Relaxed crystal structures

CmCr2Si2C (P4/mmm), relaxed in r2SCAN:
{"group": "P4/mmm", "cell": {"a": 3.956, "c": 5.427}, "sites": [["Cm", "1a", 0, 0, 0], ["Cr", "2e", 0, 0.5, 0.5], ["Si", "2h", 0.5, 0.5, 0.2194], ["C", "1b", 0, 0, 0.5]]}
